Relaxed surfaces of PdGaIn (F-43m)

Miller indices refer to the conventional cell with roughly a = 6.2 Å. A slab's termination, or an adsorbate's site, needn't be the most stable one. Unless it was free, the lattice is the bulk crystal's, which may come from another functional.

A (111) slab (3 Ga, 3 In and 3 Pd atoms), relaxed in RPBE with the first 5 atoms held:
9
Lattice="4.4786 0 0 -2.2393 3.8786 0 0 0 23.4819" pbc="T T F"
Ga 0 0 6.151
Pd 0 2.586 6.755
In 2.239 1.293 7.749
Ga 0 2.586 9.577
Pd 2.239 1.293 10.491
In 0 0 11.421
Ga 2.239 1.293 13.245
Pd 0 0 14.152
In 0 2.586 15.101

A (111) slab with C added as an adsorbate (1 C, 9 Ga, 9 In and 9 Pd atoms), relaxed in RPBE with the first 15 atoms held:
28
Lattice="0 7.7571 0 -6.7179 3.8786 0 0 0 23.4819" pbc="T T F"
Ga 0 0 6.151
Ga -2.239 3.879 6.151
Ga -4.479 7.757 6.151
Pd -4.479 2.586 6.755
Pd 0 2.586 6.755
Pd -2.239 6.464 6.755
In -2.239 1.293 7.749
In -4.479 5.171 7.749
In 0 5.171 7.749
Ga -4.479 2.586 9.577
Ga 0 2.586 9.577
Ga -2.239 6.464 9.577
Pd -2.239 1.293 10.491
Pd -4.479 5.171 10.491
Pd 0 5.171 10.491
In -2.238 3.876 11.443
In -4.48 7.76 11.443
In -6.698 3.89 11.543
Ga -2.389 1.428 13.237
Ga -4.357 5.242 13.179
Ga -6.676 8.853 13.237
Pd -0.973 7.195 14.102
Pd -2.153 3.951 14.221
C -5.938 4.329 14.208
Pd -4.372 7.796 14.221
In -4.561 2.686 15.06
In -6.672 6.343 15.06
In -2.96 6.048 15.89

A (111) slab with C added as an adsorbate (1 C, 9 Ga, 9 In and 9 Pd atoms), relaxed in RPBE with the first 15 atoms held:
28
Lattice="0 7.7571 0 -6.7179 3.8786 0 0 0 23.4819" pbc="T T F"
In -4.479 2.586 5.894
In 0 2.586 5.894
In -2.239 6.464 5.894
Pd 0 0 6.841
Pd -2.239 3.879 6.841
Pd -4.479 7.757 6.841
Ga -2.239 1.293 7.748
Ga -4.479 5.171 7.748
Ga 0 5.171 7.748
In 0 0 9.577
In -2.239 3.879 9.577
In -4.479 7.757 9.577
Pd -2.239 1.293 10.491
Pd -4.479 5.171 10.491
Pd 0 5.171 10.491
Ga 0 2.577 11.245
Ga -4.435 2.594 11.474
Ga -2.283 6.473 11.474
In 0 5.086 13.18
In -1.988 1.363 13.293
In -4.73 5.242 13.293
Pd -2.286 6.391 14.179
Pd -4.432 10.269 14.179
C 0 1.613 14.484
Ga 0 7.444 15.046
Ga -2.538 3.97 15.087
Ga -4.18 7.849 15.087
Pd 0 3.414 15.281

A (111) slab with C added as an adsorbate (1 C, 9 Ga, 9 In and 9 Pd atoms), relaxed in RPBE with the first 15 atoms held:
28
Lattice="0 7.7571 0 -6.7179 3.8786 0 0 0 23.4819" pbc="T T F"
In -4.479 2.586 5.894
In 0 2.586 5.894
In -2.239 6.464 5.894
Pd 0 0 6.841
Pd -2.239 3.879 6.841
Pd -4.479 7.757 6.841
Ga -2.239 1.293 7.748
Ga -4.479 5.171 7.748
Ga 0 5.171 7.748
In 0 0 9.577
In -2.239 3.879 9.577
In -4.479 7.757 9.577
Pd -2.239 1.293 10.491
Pd -4.479 5.171 10.491
Pd 0 5.171 10.491
Ga -0.017 2.576 11.243
Ga -2.251 6.483 11.396
Ga -4.468 10.323 11.396
In -4.362 4.971 13.262
In -0.115 5.373 13.262
In -2.398 8.958 13.298
Pd -6.473 6.606 13.781
Pd -2.324 6.282 14.543
Pd -4.678 10.361 14.543
Ga -4.471 7.761 14.885
C -1.07 1.968 15.144
Ga -0.169 0.142 15.264
Ga -2.201 3.662 15.264

A (111) slab (9 Ga, 9 In and 9 Pd atoms), relaxed in RPBE with the first 15 atoms held:
27
Lattice="0 7.7571 0 -6.7179 3.8786 0 0 0 23.4819" pbc="T T F"
Ga 0 0 6.151
Ga -2.239 3.879 6.151
Ga -4.479 7.757 6.151
Pd -4.479 2.586 6.755
Pd 0 2.586 6.755
Pd -2.239 6.464 6.755
In -2.239 1.293 7.749
In -4.479 5.171 7.749
In 0 5.171 7.749
Ga -4.479 2.586 9.577
Ga 0 2.586 9.577
Ga -2.239 6.464 9.577
Pd -2.239 1.293 10.491
Pd -4.479 5.171 10.491
Pd 0 5.171 10.491
In -6.716 3.879 11.488
In -2.24 3.877 11.488
In -4.48 7.758 11.488
Ga -4.479 5.171 13.339
Ga -0.004 5.17 13.329
Ga -2.243 9.047 13.329
Pd -2.239 3.877 14.213
Pd -4.48 7.758 14.213
Pd -0.012 7.75 14.213
In -4.484 2.589 15.156
In 0 2.579 15.156
In -2.245 6.461 15.178

A (111) slab with CH3 added as an adsorbate (1 C, 9 Ga, 3 H, 9 In and 9 Pd atoms), relaxed in RPBE with the first 15 atoms held:
31
Lattice="0 7.7571 0 -6.7179 3.8786 0 0 0 23.4819" pbc="T T F"
In -4.479 2.586 5.894
In 0 2.586 5.894
In -2.239 6.464 5.894
Pd 0 0 6.841
Pd -2.239 3.879 6.841
Pd -4.479 7.757 6.841
Ga -2.239 1.293 7.748
Ga -4.479 5.171 7.748
Ga 0 5.171 7.748
In 0 0 9.577
In -2.239 3.879 9.577
In -4.479 7.757 9.577
Pd -2.239 1.293 10.491
Pd -4.479 5.171 10.491
Pd 0 5.171 10.491
Ga -4.451 2.57 11.426
Ga -2.258 6.444 11.416
Ga -6.709 6.49 11.417
In -2.107 1.216 13.259
In -4.566 5.087 13.264
In -6.688 9.168 13.264
Pd -2.285 6.406 14.132
Pd -6.69 6.533 14.132
Pd -4.375 2.526 14.152
Ga -2.204 3.864 14.676
Ga -4.448 7.733 14.677
Ga -6.704 11.627 15.029
C -6.698 11.623 17.05
H -0.871 0.517 17.413
H -5.796 4.373 17.418
H -6.712 10.588 17.418

A (111) slab with CH3 added as an adsorbate (1 C, 9 Ga, 3 H, 9 In and 9 Pd atoms), relaxed in RPBE with the first 15 atoms held:
31
Lattice="0 7.7571 0 -6.7179 3.8786 0 0 0 23.4819" pbc="T T F"
Ga 0 0 6.151
Ga -2.239 3.879 6.151
Ga -4.479 7.757 6.151
Pd -4.479 2.586 6.755
Pd 0 2.586 6.755
Pd -2.239 6.464 6.755
In -2.239 1.293 7.749
In -4.479 5.171 7.749
In 0 5.171 7.749
Ga -4.479 2.586 9.577
Ga 0 2.586 9.577
Ga -2.239 6.464 9.577
Pd -2.239 1.293 10.491
Pd -4.479 5.171 10.491
Pd 0 5.171 10.491
In 0 7.751 11.448
In -2.244 3.881 11.45
In -4.474 7.76 11.45
Ga -2.205 1.306 13.347
Ga 0 5.128 13.344
Ga -4.513 5.184 13.347
Pd 0 0.045 14.157
Pd -2.183 3.842 14.161
Pd -4.535 7.72 14.161
In -2.244 6.459 15.034
In -4.475 10.337 15.033
In 0 2.569 15.377
C -0.003 2.577 17.602
H -0.892 2.044 17.961
H -0.022 3.616 17.954
H -5.814 5.955 17.963

A (111) slab (9 Ga, 9 In and 9 Pd atoms), relaxed in RPBE with the first 15 atoms held:
27
Lattice="0 7.7571 0 -6.7179 3.8786 0 0 0 23.4819" pbc="T T F"
In -4.479 2.586 5.894
In 0 2.586 5.894
In -2.239 6.464 5.894
Pd 0 0 6.841
Pd -2.239 3.879 6.841
Pd -4.479 7.757 6.841
Ga -2.239 1.293 7.748
Ga -4.479 5.171 7.748
Ga 0 5.171 7.748
In 0 0 9.577
In -2.239 3.879 9.577
In -4.479 7.757 9.577
Pd -2.239 1.293 10.491
Pd -4.479 5.171 10.491
Pd 0 5.171 10.491
Ga -4.483 2.588 11.453
Ga 0 2.58 11.455
Ga -2.235 6.467 11.454
In -2.24 1.293 13.278
In -4.476 5.172 13.278
In -6.717 9.047 13.278
Pd -4.477 2.585 14.267
Pd -6.716 6.462 14.264
Pd -2.237 6.464 14.264
Ga -2.238 3.878 14.849
Ga -4.477 7.756 14.849
Ga -6.716 11.634 14.83
